Relaxed point defects in HfSi2 (Fddd)

Each is one defect in a periodic cell, named by the atoms that it adds and removes. Nearby atoms may have rearranged, and its site needn't be the most stable one. Unless it was free, the lattice is the bulk crystal's, which may come from another functional.

One Hf vacancy (Hf15Si32), relaxed in r2SCAN:
47
Lattice="-8.6048 5.0329 0 8.6048 5.0329 0 0 -5.0329 -8.8594" pbc="T T T"
Hf 4.302 2.516 -8.854
Si 1.333 -2.528 -8.832
Si -1.333 2.528 -8.832
Hf -2.119 -1.291 -6.663
Si 3.488 -1.244 -6.657
Si 7.888 1.141 -6.713
Si -3.488 1.244 -6.657
Hf 2.119 1.291 -6.663
Si 5.148 1.255 -6.655
Si 3.457 3.778 -6.655
Si 0.717 3.892 -6.713
Si 0.8 -1.26 -6.637
Hf -6.42 1.261 -6.623
Si -0.8 1.26 -6.637
Hf -2.185 3.772 -6.623
Si -1.328 -0.018 -4.432
Si 1.328 0.018 -4.432
Hf 4.302 0.003 -4.43
Hf -8.602 2.516 -4.43
Si -5.671 2.516 -4.43
Si -2.933 2.516 -4.43
Hf -0.003 2.516 -4.43
Si 2.93 2.516 -4.43
Si 5.675 2.516 -4.43
Si 1.328 5.015 -4.427
Hf 4.302 5.03 -4.43
Si -1.328 5.05 -4.427
Hf -2.185 1.261 -2.236
Si 3.457 1.255 -2.204
Hf 2.119 3.742 -2.197
Hf -6.42 3.772 -2.236
Si -3.488 3.789 -2.202
Si -0.8 3.773 -2.222
Si 5.148 3.778 -2.204
Hf -2.119 6.324 -2.197
Si 0.8 6.293 -2.222
Si 3.488 6.277 -2.202
Si 0.717 1.141 -2.146
Si 7.888 3.892 -2.146
Si -1.333 2.505 -0.027
Hf 4.302 2.516 -0.005
Si -5.592 5.033 0
Si -2.962 5.033 0
Hf 0 5.033 0
Si 2.962 5.033 0
Si 5.592 5.033 0
Si 1.333 7.561 -0.027

One Si vacancy (Hf16Si31), relaxed in r2SCAN:
47
Lattice="-8.6048 5.0329 0 8.6048 5.0329 0 0 -5.0329 -8.8594" pbc="T T T"
Si -1.347 2.508 -8.856
Hf 4.282 2.509 -8.842
Si 1.383 2.583 -8.841
Hf -2.156 -1.252 -6.65
Si 0.81 -1.295 -6.664
Hf -6.418 1.222 -6.659
Si -3.531 1.235 -6.677
Si 0.853 3.786 -6.678
Si 3.491 -1.26 -6.649
Hf 2.141 1.249 -6.644
Si -0.818 1.252 -6.648
Si 5.099 1.264 -6.648
Si 7.788 1.269 -6.649
Si 3.494 3.733 -6.572
Hf -2.16 3.773 -6.648
Hf -4.287 0.009 -4.415
Si -1.339 0.003 -4.432
Si 1.343 -0.016 -4.438
Hf -8.602 2.516 -4.43
Si -5.642 2.516 -4.43
Si -2.961 2.516 -4.43
Hf 0.018 2.516 -4.43
Si 2.976 2.516 -4.43
Si 5.664 2.516 -4.43
Hf -4.287 5.024 -4.445
Si -1.339 5.03 -4.427
Si 1.343 5.049 -4.421
Si 3.494 1.3 -2.288
Si 0.853 1.247 -2.181
Hf -2.16 1.26 -2.212
Hf -6.418 3.811 -2.201
Si -3.531 3.798 -2.182
Si -0.818 3.781 -2.211
Hf 2.141 3.784 -2.215
Si 5.099 3.769 -2.212
Si 7.788 3.764 -2.21
Hf -2.156 6.285 -2.209
Si 0.81 6.328 -2.195
Si 3.491 6.292 -2.211
Si 1.383 2.45 -0.019
Si -1.347 2.525 -0.003
Hf 4.282 2.524 -0.018
Si -3.032 5.033 0
Hf 0.006 5.033 0
Si 2.947 5.033 0
Si 5.628 5.033 0
Hf 8.567 5.033 0
